Relaxed structures from a DFT study of trisilylamine adsorbed on fluorinated β-Ga2O3(010), with 2.9 terminal F and 8.7 bridging F per nm²

They can include metastable forms and reference structures, such as a clean host or a free molecule. Learned potentials proposed many of the starting structures, and made any amorphous part.

A slab (F32Ga48H9NO56Si3), relaxed in r2SCAN+rVV10 with the first 48 atoms held:
149
Lattice="11.595 0 0 -2.9132 11.8541 0 0 0 31" pbc="T T F"
F 0.421 1.846 5.002
F 6.207 1.847 5.006
F 2.45 10.017 5.001
F 8.243 10.016 5
F 1.438 5.93 5.186
F 7.235 5.929 5.186
F 4.337 5.929 5.371
F 10.134 5.93 5.371
Ga 0.072 5.023 6.224
Ga 5.868 5.022 6.224
Ga 2.802 6.839 6.224
Ga 8.6 6.838 6.224
F 1.545 0.019 6.572
F 7.342 0.02 6.572
Ga 1.179 1.976 6.566
Ga 6.975 1.976 6.567
O 1.456 3.825 6.609
F 4.438 3.794 6.647
O 7.253 3.825 6.608
F 10.237 3.793 6.646
O 1.418 8.035 6.608
O 7.216 8.034 6.609
F -1.565 8.067 6.646
F 4.232 8.066 6.645
Ga 1.692 9.885 6.566
Ga 7.489 9.884 6.566
F 1.327 11.842 6.574
F 7.125 11.844 6.573
O 0.003 5.939 7.832
O 2.871 5.923 7.832
O 5.801 5.938 7.832
O 8.669 5.922 7.832
O 2.711 2.022 7.922
O 8.508 2.022 7.923
Ga 2.882 4.02 7.894
Ga 8.68 4.019 7.893
Ga -0.009 7.841 7.893
Ga 5.79 7.84 7.894
O 0.161 9.838 7.921
O 5.959 9.839 7.92
Ga 4.268 1.071 8.055
Ga 10.066 1.071 8.054
O 0.104 1.823 8.086
O 5.9 1.823 8.087
O 2.77 10.037 8.085
O 8.567 10.038 8.085
Ga -1.396 10.79 8.053
Ga 4.402 10.79 8.053
Ga -0.034 4.846 9.316
Ga 5.762 4.851 9.326
Ga 2.907 7.015 9.318
Ga 8.711 7.011 9.322
O 4.157 3.972 9.376
O 9.954 3.969 9.373
O -1.284 7.9 9.375
O 4.516 7.89 9.375
O 1.539 3.848 9.466
O 7.334 3.846 9.471
O 1.339 8.022 9.471
O 7.134 8.007 9.469
O 4.267 0.071 9.605
O 10.064 0.058 9.587
Ga 1.346 1.858 9.559
Ga 7.133 1.854 9.564
Ga 1.533 10.014 9.566
Ga 7.33 10 9.56
O -1.392 11.801 9.583
O 4.411 11.797 9.586
O 0.06 5.884 10.846
Ga 2.987 4.077 10.894
Ga 8.777 4.074 10.888
O 5.862 5.86 10.876
O 2.811 5.996 10.86
O 8.608 5.988 10.863
Ga -0.108 7.797 10.892
Ga 5.694 7.774 10.889
O 2.794 2.078 10.986
O 8.59 2.083 10.983
O 0.088 9.786 10.99
O 5.887 9.77 10.983
Ga 10.161 1.08 11.127
O 0.17 1.963 11.075
O 5.971 1.954 11.088
O 2.696 9.926 11.09
O 8.505 9.888 11.075
Ga -1.49 10.777 11.119
Ga 4.317 10.777 11.129
Ga 4.364 1.073 11.173
O 4.201 4.115 12.388
O 10.021 4.112 12.36
Ga 5.842 4.84 12.412
Ga 0.053 4.868 12.368
Ga 2.822 7.017 12.383
Ga 8.617 6.99 12.399
O -1.342 7.736 12.38
O 4.459 7.753 12.364
Ga 1.451 1.913 12.547
O 1.609 3.925 12.479
O 7.417 3.911 12.534
O 7.065 7.945 12.531
O 1.263 7.955 12.525
O 1.458 0.009 12.607
O 7.292 0 12.62
Ga 7.254 1.902 12.562
Ga 7.229 9.941 12.554
Ga 1.438 9.978 12.586
O 7.226 11.844 12.617
O 4.335 0.031 12.711
F -0.1 2.145 13.816
F 5.737 2.131 13.803
O 8.683 2.107 13.847
O 0.002 9.746 13.842
F 2.997 9.692 13.785
F 8.788 9.695 13.808
O 2.835 2.13 13.854
Ga 3.071 3.984 13.893
Ga 8.951 3.952 13.878
F 0.107 5.93 13.863
F 5.911 5.947 13.878
F 8.603 5.915 13.891
F 2.825 5.957 13.886
Ga -0.241 7.898 13.878
Ga 5.534 7.893 13.881
O 5.818 9.739 13.858
Ga 10.07 0.91 14.223
Ga -1.389 10.937 14.204
Ga 4.443 10.938 14.231
Ga 4.256 0.985 14.332
F 3.02 11.794 15.118
F 8.676 11.837 15.066
H 1.566 4.221 15.154
F 4.127 4.082 15.34
F -0.11 11.835 15.283
F 5.847 11.848 15.275
F 9.714 4.088 15.45
F -0.845 7.72 15.508
F 4.8 7.747 15.463
H 4.463 1.682 15.954
Si 1.722 4.289 16.663
H -0.193 1.878 16.928
H 2.601 5.416 17.009
H 0.339 4.471 17.15
N 2.278 2.743 17.226
Si 3.912 2.241 17.286
H 1.473 0.267 17.696
H 4.884 3.277 17.661
Si 1.001 1.665 17.78
H 4.002 1.038 18.141
H 0.639 1.987 19.18

A slab (F32Ga48H9NO56Si3), relaxed in r2SCAN+rVV10 with the first 48 atoms held:
149
Lattice="11.595 0 0 -2.9132 11.8541 0 0 0 31" pbc="T T F"
F 0.421 1.846 5.002
F 6.207 1.847 5.006
F 2.45 10.017 5.001
F 8.243 10.016 5
F 1.438 5.93 5.186
F 7.235 5.929 5.186
F 4.337 5.929 5.371
F 10.134 5.93 5.371
Ga 0.072 5.023 6.224
Ga 5.868 5.022 6.224
Ga 2.802 6.839 6.224
Ga 8.6 6.838 6.224
F 1.545 0.019 6.572
F 7.342 0.02 6.572
Ga 1.179 1.976 6.566
Ga 6.975 1.976 6.567
O 1.456 3.825 6.609
F 4.438 3.794 6.647
O 7.253 3.825 6.608
F 10.237 3.793 6.646
O 1.418 8.035 6.608
O 7.216 8.034 6.609
F -1.565 8.067 6.646
F 4.232 8.066 6.645
Ga 1.692 9.885 6.566
Ga 7.489 9.884 6.566
F 1.327 11.842 6.574
F 7.125 11.844 6.573
O 0.003 5.939 7.832
O 2.871 5.923 7.832
O 5.801 5.938 7.832
O 8.669 5.922 7.832
O 2.711 2.022 7.922
O 8.508 2.022 7.923
Ga 2.882 4.02 7.894
Ga 8.68 4.019 7.893
Ga -0.009 7.841 7.893
Ga 5.79 7.84 7.894
O 0.161 9.838 7.921
O 5.959 9.839 7.92
Ga 4.268 1.071 8.055
Ga 10.066 1.071 8.054
O 0.104 1.823 8.086
O 5.9 1.823 8.087
O 2.77 10.037 8.085
O 8.567 10.038 8.085
Ga -1.396 10.79 8.053
Ga 4.402 10.79 8.053
Ga -0.034 4.849 9.32
Ga 5.765 4.843 9.316
Ga 2.906 7.017 9.315
Ga 8.715 7.01 9.321
O 4.158 3.968 9.376
O 9.957 3.968 9.375
O -1.281 7.9 9.375
O 4.515 7.892 9.373
O 1.541 3.85 9.47
O 7.333 3.84 9.472
O 1.34 8.027 9.471
O 7.135 8.003 9.463
O 4.267 0.085 9.622
O 10.066 0.056 9.584
Ga 1.346 1.86 9.561
Ga 7.126 1.852 9.568
Ga 1.528 10.026 9.57
Ga 7.328 9.998 9.553
O -1.394 11.805 9.58
O 4.413 11.798 9.583
Ga 2.988 4.08 10.889
Ga 8.783 4.066 10.891
O 0.058 5.886 10.851
O 5.861 5.855 10.862
O 2.811 5.996 10.855
O 8.609 5.978 10.855
Ga -0.101 7.807 10.895
Ga 5.698 7.769 10.882
O 2.792 2.086 10.996
O 8.591 2.081 10.977
O 0.087 9.799 10.991
O 5.887 9.764 10.974
Ga 10.162 1.077 11.124
O 5.967 1.943 11.1
O 0.168 1.968 11.077
O 2.686 9.939 11.095
O 8.508 9.876 11.063
Ga -1.493 10.778 11.113
Ga 4.316 10.769 11.117
Ga 4.357 1.064 11.221
O 4.202 4.127 12.4
O 10.009 4.123 12.385
Ga 5.851 4.84 12.391
Ga 0.037 4.888 12.384
Ga 2.812 7.045 12.365
Ga 8.623 6.983 12.389
O -1.346 7.74 12.369
O 4.466 7.741 12.355
O 1.588 3.933 12.508
O 7.41 3.9 12.532
O 7.062 7.924 12.51
O 1.246 7.965 12.511
Ga 7.235 9.928 12.536
O 1.447 0.004 12.604
Ga 1.448 1.906 12.553
Ga 7.257 1.88 12.559
Ga 1.438 9.999 12.609
O 4.396 11.835 12.609
O 7.232 11.83 12.603
O 4.335 0.051 12.785
F -0.099 2.142 13.815
O 2.854 2.15 13.829
F 5.746 2.121 13.817
O 8.696 2.091 13.819
F 2.771 5.975 13.849
F 3.017 9.646 13.752
F 8.776 9.68 13.798
Ga 8.909 3.948 13.885
Ga 3.034 4.008 13.855
F 0.087 5.937 13.888
F 5.886 5.917 13.883
F 8.581 5.922 13.88
Ga -0.261 7.902 13.88
Ga 5.546 7.871 13.871
O 0 9.746 13.854
O 5.852 9.711 13.85
Ga 10.073 0.893 14.211
Ga -1.42 10.919 14.196
Ga 4.485 10.893 14.204
Ga 4.23 1.022 14.45
F 3.093 11.704 15.095
F 8.644 11.832 15.067
F -0.217 11.837 15.288
F 5.86 11.831 15.26
F 9.456 4.089 15.538
F 4.828 7.739 15.459
F -0.982 7.756 15.465
F 3.449 4.232 15.557
H 5.772 4.022 15.67
H 7.139 2.113 16.235
H 1.856 2.462 16.167
N 4.524 1.637 16.392
Si 5.899 2.847 16.541
Si 2.92 2.172 17.131
H 1.429 10.887 17.142
H 6.513 0.142 17.509
Si 5.045 0.27 17.514
H 2.487 0.982 17.903
H 5.877 3.243 17.967
H 3.222 3.273 18.064
H 4.653 0.722 18.868

A slab (F32Ga48H9NO56Si3), relaxed in r2SCAN+rVV10 with the first 48 atoms held:
149
Lattice="11.595 0 0 -2.9132 11.8541 0 0 0 31" pbc="T T F"
F 0.421 1.846 5.002
F 6.207 1.847 5.006
F 2.45 10.017 5.001
F 8.243 10.016 5
F 1.438 5.93 5.186
F 7.235 5.929 5.186
F 4.337 5.929 5.371
F 10.134 5.93 5.371
Ga 0.072 5.023 6.224
Ga 5.868 5.022 6.224
Ga 2.802 6.839 6.224
Ga 8.6 6.838 6.224
F 1.545 0.019 6.572
F 7.342 0.02 6.572
Ga 1.179 1.976 6.566
Ga 6.975 1.976 6.567
O 1.456 3.825 6.609
F 4.438 3.794 6.647
O 7.253 3.825 6.608
F 10.237 3.793 6.646
O 1.418 8.035 6.608
O 7.216 8.034 6.609
F -1.565 8.067 6.646
F 4.232 8.066 6.645
Ga 1.692 9.885 6.566
Ga 7.489 9.884 6.566
F 1.327 11.842 6.574
F 7.125 11.844 6.573
O 0.003 5.939 7.832
O 2.871 5.923 7.832
O 5.801 5.938 7.832
O 8.669 5.922 7.832
O 2.711 2.022 7.922
O 8.508 2.022 7.923
Ga 2.882 4.02 7.894
Ga 8.68 4.019 7.893
Ga -0.009 7.841 7.893
Ga 5.79 7.84 7.894
O 0.161 9.838 7.921
O 5.959 9.839 7.92
Ga 4.268 1.071 8.055
Ga 10.066 1.071 8.054
O 0.104 1.823 8.086
O 5.9 1.823 8.087
O 2.77 10.037 8.085
O 8.567 10.038 8.085
Ga -1.396 10.79 8.053
Ga 4.402 10.79 8.053
Ga -0.033 4.847 9.318
Ga 5.758 4.851 9.324
Ga 2.909 7.009 9.326
Ga 8.704 7.014 9.319
O 4.155 3.967 9.377
O 9.957 3.967 9.371
O -1.284 7.891 9.375
O 4.515 7.887 9.378
O 1.536 3.842 9.472
O 7.336 3.854 9.467
O 1.334 8.011 9.469
O 7.134 8.016 9.468
O 4.266 0.059 9.585
O 10.056 0.062 9.585
Ga 1.344 1.847 9.566
Ga 7.139 1.861 9.558
Ga 1.53 10.001 9.559
Ga 7.334 10.005 9.563
O -1.39 11.787 9.604
O 4.403 11.803 9.585
Ga 2.98 4.068 10.896
Ga 8.779 4.084 10.881
O 0.063 5.869 10.859
O 5.866 5.872 10.864
O 2.813 5.985 10.866
O 8.613 5.996 10.864
Ga -0.111 7.782 10.889
Ga 5.688 7.787 10.899
O 2.787 2.074 10.99
O 8.582 2.094 10.981
O 0.081 9.774 10.989
O 5.877 9.779 10.977
Ga 4.363 1.085 11.122
Ga 10.152 1.085 11.124
O 0.179 1.934 11.086
O 5.962 1.977 11.072
O 2.705 9.892 11.073
O 8.5 9.909 11.086
Ga 4.307 10.78 11.124
Ga -1.488 10.787 11.172
O 4.224 4.119 12.374
O 10.018 4.113 12.354
Ga 0.064 4.844 12.383
Ga 5.85 4.88 12.405
Ga 2.84 6.99 12.405
Ga 8.617 7.011 12.394
O -1.338 7.745 12.386
O 4.472 7.731 12.39
Ga 7.23 1.922 12.55
O 1.619 3.9 12.521
O 7.407 3.926 12.533
O 1.276 7.932 12.518
O 7.056 7.949 12.509
Ga 1.429 9.95 12.548
O 4.323 -0.001 12.61
O 7.236 0.02 12.609
O 10.086 0.007 12.612
Ga 1.435 1.885 12.585
Ga 7.212 9.96 12.553
O -1.468 11.829 12.71
O 2.868 2.111 13.849
O 8.64 2.122 13.848
F -0.129 2.169 13.774
F 5.681 2.151 13.806
O 0.034 9.73 13.843
F 2.969 9.723 13.796
F 8.729 9.715 13.813
O 5.781 9.763 13.832
Ga 3.139 3.955 13.883
Ga 8.938 3.962 13.863
F 0.087 5.917 13.872
F 2.767 5.906 13.886
F 5.877 5.939 13.911
F 8.595 5.927 13.886
Ga -0.207 7.882 13.866
Ga 5.562 7.907 13.918
Ga 4.259 0.915 14.215
Ga 10.011 0.927 14.22
Ga 4.388 10.95 14.212
Ga -1.375 10.88 14.329
F 5.783 0.005 15.076
F 11.418 0.072 15.108
F 2.965 0.023 15.287
F 8.606 0.016 15.268
H 7.131 7.835 15.269
F 9.704 4.073 15.434
F 4.574 7.827 15.39
F 3.875 4.096 15.463
F -0.835 7.709 15.503
H -1.587 10.134 15.908
Si 6.989 8.235 16.726
H 6.315 9.545 16.785
H 9.063 5.82 16.892
Si -2.097 9.82 17.336
H 6.306 7.134 17.426
N 8.595 8.385 17.374
H 8.695 11.01 17.664
Si 9.332 6.863 17.898
H -0.822 7.081 18.135
H -0.832 9.719 18.085
H 8.68 6.486 19.178

A slab (F32Ga48H9NO56Si3), relaxed in r2SCAN+rVV10 with the first 48 atoms held:
149
Lattice="11.595 0 0 -2.9132 11.8541 0 0 0 31" pbc="T T F"
F 0.421 1.846 5.002
F 6.207 1.847 5.006
F 2.45 10.017 5.001
F 8.243 10.016 5
F 1.438 5.93 5.186
F 7.235 5.929 5.186
F 4.337 5.929 5.371
F 10.134 5.93 5.371
Ga 0.072 5.023 6.224
Ga 5.868 5.022 6.224
Ga 2.802 6.839 6.224
Ga 8.6 6.838 6.224
F 1.545 0.019 6.572
F 7.342 0.02 6.572
Ga 1.179 1.976 6.566
Ga 6.975 1.976 6.567
O 1.456 3.825 6.609
F 4.438 3.794 6.647
O 7.253 3.825 6.608
F 10.237 3.793 6.646
O 1.418 8.035 6.608
O 7.216 8.034 6.609
F -1.565 8.067 6.646
F 4.232 8.066 6.645
Ga 1.692 9.885 6.566
Ga 7.489 9.884 6.566
F 1.327 11.842 6.574
F 7.125 11.844 6.573
O 0.003 5.939 7.832
O 2.871 5.923 7.832
O 5.801 5.938 7.832
O 8.669 5.922 7.832
O 2.711 2.022 7.922
O 8.508 2.022 7.923
Ga 2.882 4.02 7.894
Ga 8.68 4.019 7.893
Ga -0.009 7.841 7.893
Ga 5.79 7.84 7.894
O 0.161 9.838 7.921
O 5.959 9.839 7.92
Ga 4.268 1.071 8.055
Ga 10.066 1.071 8.054
O 0.104 1.823 8.086
O 5.9 1.823 8.087
O 2.77 10.037 8.085
O 8.567 10.038 8.085
Ga -1.396 10.79 8.053
Ga 4.402 10.79 8.053
Ga -0.037 4.848 9.322
Ga 5.767 4.847 9.321
Ga 2.906 7.011 9.32
Ga 8.71 7.013 9.316
O 4.158 3.971 9.376
O 9.953 3.969 9.384
O -1.282 7.898 9.372
O 4.513 7.887 9.374
O 1.539 3.849 9.471
O 7.337 3.846 9.475
O 1.338 8.018 9.472
O 7.132 8.006 9.463
O 4.266 0.074 9.605
O 10.066 0.059 9.586
Ga 1.343 1.859 9.562
Ga 7.134 1.86 9.563
Ga 1.53 10.015 9.565
Ga 7.326 9.999 9.555
O -1.394 11.802 9.586
O 4.409 11.802 9.582
Ga 2.989 4.077 10.891
Ga 8.783 4.077 10.913
O 0.053 5.875 10.861
O 5.859 5.857 10.87
O 2.803 5.989 10.862
O 8.61 5.989 10.853
Ga -0.104 7.796 10.889
Ga 5.688 7.774 10.889
O 2.792 2.088 10.992
O 8.591 2.084 10.982
O 0.088 9.792 10.986
O 5.879 9.772 10.968
Ga 10.16 1.08 11.126
O 0.166 1.97 11.082
O 5.971 1.959 11.087
O 2.693 9.918 11.086
O 8.505 9.88 11.067
Ga -1.493 10.775 11.123
Ga 4.31 10.775 11.119
Ga 4.365 1.077 11.171
O 4.208 4.123 12.396
O 9.992 4.125 12.42
Ga 5.859 4.842 12.401
Ga 0.028 4.869 12.392
Ga 2.807 7.014 12.386
Ga 8.616 7.024 12.367
O 4.448 7.739 12.364
O -1.343 7.766 12.355
O 1.589 3.923 12.525
O 7.04 7.946 12.496
O 1.25 7.955 12.523
Ga 7.221 9.933 12.54
O 1.452 0.008 12.614
Ga 1.442 1.909 12.556
Ga 7.267 1.895 12.556
O 7.423 3.908 12.553
Ga 1.428 9.974 12.58
O 4.368 11.845 12.611
O 7.23 11.83 12.604
O 4.331 0.027 12.699
F -0.11 2.136 13.831
O 2.849 2.128 13.84
F 5.735 2.141 13.787
O 8.695 2.075 13.832
F 2.99 9.673 13.784
O 5.812 9.726 13.836
F 8.781 9.704 13.799
O 0 9.75 13.85
Ga 3.069 3.981 13.869
F 0.078 5.935 13.886
F 2.771 5.943 13.875
F 5.869 5.92 13.89
F 8.561 6.034 13.87
Ga -0.271 7.905 13.875
Ga 5.534 7.881 13.874
Ga 8.91 3.957 13.956
Ga 10.062 0.874 14.216
Ga -1.391 10.942 14.217
Ga 4.431 10.912 14.212
Ga 4.253 0.972 14.325
F 2.981 11.786 15.073
F 8.668 11.837 15.082
F -0.087 11.849 15.281
F 5.817 11.806 15.259
H 9.211 4.237 15.426
F 3.596 4.144 15.544
F -0.953 7.746 15.477
F 4.83 7.748 15.469
H 4.533 1.758 15.94
H 5.983 3.761 16.143
H 9.156 1.879 16.825
Si 5.343 2.667 16.888
H 4.189 10.921 17.438
N 6.579 1.672 17.563
H 1.873 11.642 17.701
Si 8.157 2.311 17.828
H 4.314 3.055 17.868
H 8.088 3.784 17.905
Si 6.194 0.042 18.09
F 8.677 1.724 19.215
H 3.42 11.775 19.558

A slab (F32Ga48H9NO56Si3), relaxed in r2SCAN+rVV10 with the first 48 atoms held:
149
Lattice="11.595 0 0 -2.9132 11.8541 0 0 0 31" pbc="T T F"
F 0.421 1.846 5.002
F 6.207 1.847 5.006
F 2.45 10.017 5.001
F 8.243 10.016 5
F 1.438 5.93 5.186
F 7.235 5.929 5.186
F 4.337 5.929 5.371
F 10.134 5.93 5.371
Ga 0.072 5.023 6.224
Ga 5.868 5.022 6.224
Ga 2.802 6.839 6.224
Ga 8.6 6.838 6.224
F 1.545 0.019 6.572
F 7.342 0.02 6.572
Ga 1.179 1.976 6.566
Ga 6.975 1.976 6.567
O 1.456 3.825 6.609
F 4.438 3.794 6.647
O 7.253 3.825 6.608
F 10.237 3.793 6.646
O 1.418 8.035 6.608
O 7.216 8.034 6.609
F -1.565 8.067 6.646
F 4.232 8.066 6.645
Ga 1.692 9.885 6.566
Ga 7.489 9.884 6.566
F 1.327 11.842 6.574
F 7.125 11.844 6.573
O 0.003 5.939 7.832
O 2.871 5.923 7.832
O 5.801 5.938 7.832
O 8.669 5.922 7.832
O 2.711 2.022 7.922
O 8.508 2.022 7.923
Ga 2.882 4.02 7.894
Ga 8.68 4.019 7.893
Ga -0.009 7.841 7.893
Ga 5.79 7.84 7.894
O 0.161 9.838 7.921
O 5.959 9.839 7.92
Ga 4.268 1.071 8.055
Ga 10.066 1.071 8.054
O 0.104 1.823 8.086
O 5.9 1.823 8.087
O 2.77 10.037 8.085
O 8.567 10.038 8.085
Ga -1.396 10.79 8.053
Ga 4.402 10.79 8.053
Ga -0.037 4.842 9.316
Ga 5.765 4.85 9.322
Ga 2.917 7.01 9.321
Ga 8.704 7.016 9.312
O 4.16 3.968 9.374
O 9.951 3.968 9.384
O -1.283 7.892 9.37
O 4.517 7.898 9.375
O 1.534 3.84 9.472
O 7.337 3.851 9.475
O 1.338 8.001 9.462
O 7.136 8.025 9.467
O 4.268 0.056 9.585
O 10.066 0.084 9.618
Ga 1.329 1.856 9.568
Ga 7.143 1.865 9.562
Ga 1.529 9.999 9.551
Ga 7.324 10.023 9.565
O -1.385 11.802 9.581
O 4.402 11.808 9.577
Ga 2.987 4.067 10.89
Ga 8.784 4.084 10.91
O 0.059 5.848 10.866
O 5.854 5.881 10.857
O 2.811 5.976 10.854
O 8.608 6 10.852
Ga -0.096 7.765 10.876
Ga 5.695 7.803 10.893
O 2.792 2.083 10.979
O 8.588 2.084 10.993
O 0.092 9.766 10.969
O 5.882 9.803 10.98
Ga 4.365 1.079 11.123
O 0.166 1.949 11.103
O 5.965 1.97 11.08
O 2.71 9.874 11.06
O 8.488 9.93 11.086
Ga -1.481 10.768 11.109
Ga 4.302 10.777 11.106
Ga 10.151 1.067 11.21
Ga 8.612 7.067 12.349
O -1.324 7.758 12.343
O 4.215 4.122 12.385
O 9.979 4.129 12.428
Ga 0.035 4.829 12.393
Ga 5.847 4.878 12.39
Ga 2.827 6.98 12.388
O 4.446 7.751 12.366
O 1.607 3.9 12.537
O 7.397 3.926 12.535
O 1.265 7.919 12.506
O 7.033 7.979 12.487
Ga 1.435 9.924 12.527
Ga 1.457 1.886 12.559
Ga 7.251 1.904 12.552
Ga 7.23 9.989 12.59
O -1.405 11.839 12.6
O 1.429 11.828 12.6
O 4.323 11.851 12.6
O 10.147 0.035 12.765
F -0.065 2.139 13.839
O 2.891 2.091 13.824
F 5.697 2.135 13.821
O 8.665 2.107 13.813
F 8.813 9.647 13.752
O 0.059 9.704 13.846
F 2.969 9.671 13.801
Ga 3.114 3.949 13.882
Ga 8.835 3.997 13.929
F 0.087 5.905 13.888
F 2.787 5.922 13.882
F 5.872 5.945 13.883
F 8.56 6.08 13.851
Ga -0.25 7.862 13.863
Ga 5.539 7.906 13.872
O 5.8 9.753 13.851
Ga 4.269 0.891 14.206
Ga -1.306 10.885 14.184
Ga 4.362 10.907 14.187
Ga 10.04 0.996 14.413
F -2.693 11.718 15.073
F 2.827 11.824 15.069
F 0.051 11.828 15.256
F 5.529 11.825 15.315
H 9.044 4.301 15.407
F 3.66 4.084 15.537
F -0.928 7.733 15.471
F 4.832 7.771 15.466
H 1.222 2.219 16.126
H 7.676 2.406 16.135
H -0.427 4.023 16.108
N 10.261 1.485 16.424
Si -0.024 2.741 16.71
H 7.366 10.65 16.92
Si 8.633 1.895 17.111
Si 10.844 0.054 17.432
H 0.721 0.092 17.506
H 8.135 0.729 17.855
H 0.103 2.848 18.178
F 8.947 3.058 18.155
H 10.325 0.339 18.789

A slab (F32Ga48H9NO56Si3), relaxed in r2SCAN+rVV10 with the first 48 atoms held:
149
Lattice="11.595 0 0 -2.9132 11.8541 0 0 0 31" pbc="T T F"
F 0.421 1.846 5.002
F 6.207 1.847 5.006
F 2.45 10.017 5.001
F 8.243 10.016 5
F 1.438 5.93 5.186
F 7.235 5.929 5.186
F 4.337 5.929 5.371
F 10.134 5.93 5.371
Ga 0.072 5.023 6.224
Ga 5.868 5.022 6.224
Ga 2.802 6.839 6.224
Ga 8.6 6.838 6.224
F 1.545 0.019 6.572
F 7.342 0.02 6.572
Ga 1.179 1.976 6.566
Ga 6.975 1.976 6.567
O 1.456 3.825 6.609
F 4.438 3.794 6.647
O 7.253 3.825 6.608
F 10.237 3.793 6.646
O 1.418 8.035 6.608
O 7.216 8.034 6.609
F -1.565 8.067 6.646
F 4.232 8.066 6.645
Ga 1.692 9.885 6.566
Ga 7.489 9.884 6.566
F 1.327 11.842 6.574
F 7.125 11.844 6.573
O 0.003 5.939 7.832
O 2.871 5.923 7.832
O 5.801 5.938 7.832
O 8.669 5.922 7.832
O 2.711 2.022 7.922
O 8.508 2.022 7.923
Ga 2.882 4.02 7.894
Ga 8.68 4.019 7.893
Ga -0.009 7.841 7.893
Ga 5.79 7.84 7.894
O 0.161 9.838 7.921
O 5.959 9.839 7.92
Ga 4.268 1.071 8.055
Ga 10.066 1.071 8.054
O 0.104 1.823 8.086
O 5.9 1.823 8.087
O 2.77 10.037 8.085
O 8.567 10.038 8.085
Ga -1.396 10.79 8.053
Ga 4.402 10.79 8.053
Ga -0.036 4.847 9.321
Ga 5.76 4.849 9.324
Ga 2.908 7.009 9.322
Ga 8.705 7.013 9.317
O 4.157 3.963 9.376
O 9.952 3.971 9.387
O -1.283 7.889 9.374
O 4.512 7.887 9.373
O 1.534 3.841 9.472
O 7.337 3.856 9.474
O 1.334 8.009 9.47
O 7.132 8.013 9.464
O 4.267 0.061 9.586
O 10.059 0.063 9.584
Ga 1.342 1.85 9.566
Ga 7.139 1.868 9.56
Ga 1.528 10.003 9.557
Ga 7.331 10.005 9.557
O -1.393 11.791 9.603
O 4.402 11.808 9.583
Ga 2.982 4.062 10.895
Ga 8.781 4.091 10.916
O 0.056 5.861 10.869
O 5.858 5.869 10.865
O 2.807 5.974 10.854
O 8.61 6.003 10.864
Ga -0.109 7.78 10.889
Ga 5.685 7.785 10.889
O 2.786 2.075 10.991
O 8.584 2.097 10.983
O 0.085 9.777 10.982
O 5.872 9.782 10.965
Ga 4.367 1.087 11.122
Ga 10.152 1.09 11.12
O 0.176 1.944 11.093
O 5.966 1.979 11.08
O 2.706 9.893 11.07
O 8.502 9.895 11.073
Ga 4.306 10.785 11.121
Ga -1.49 10.78 11.162
O 4.22 4.122 12.379
O 9.987 4.13 12.421
Ga 0.042 4.837 12.394
Ga 5.858 4.868 12.405
Ga 2.823 6.973 12.389
Ga 8.614 7.047 12.377
O 4.439 7.748 12.365
O -1.33 7.763 12.379
O 1.609 3.903 12.534
O 1.271 7.926 12.513
O 7.031 7.961 12.496
Ga 1.436 9.944 12.541
Ga 7.205 9.953 12.538
O 7.237 0.016 12.613
Ga 1.436 1.885 12.587
Ga 7.248 1.922 12.555
O 7.415 3.924 12.561
O 1.417 11.849 12.606
O 7.185 11.847 12.595
O -1.47 11.826 12.7
O 2.877 2.106 13.839
O 8.668 2.099 13.833
F -0.118 2.155 13.806
F 5.691 2.152 13.816
O 0.05 9.729 13.833
F 2.979 9.708 13.808
F 8.734 9.701 13.778
O 5.786 9.761 13.831
Ga 3.13 3.955 13.884
F 0.084 5.913 13.887
F 2.781 5.918 13.889
F 5.865 5.952 13.886
F 8.564 6.052 13.881
Ga -0.213 7.879 13.873
Ga 5.524 7.912 13.875
Ga 8.91 3.977 13.966
Ga 4.272 0.917 14.205
Ga 10.009 0.894 14.205
Ga 4.391 10.946 14.216
Ga -1.372 10.855 14.298
F 5.777 -0.001 15.078
F 11.403 0.039 15.11
F 2.963 0.021 15.272
F 8.601 0.003 15.281
H 9.252 4.235 15.431
F 3.8 4.084 15.494
F -0.78 7.74 15.533
F 4.826 7.786 15.473
H -1.638 10.079 15.829
H 1.828 2.144 16.717
Si -1.279 10.194 17.331
H 0.178 10.03 17.407
H 10.555 1.35 17.457
H 7.354 10.751 17.564
Si 2.086 1.309 17.913
H -2.08 9.081 17.868
N -1.827 11.714 17.881
H 3.506 0.898 17.966
Si 10.977 0.078 18.089
H 1.718 2.074 19.126
F 10.638 0.214 19.637
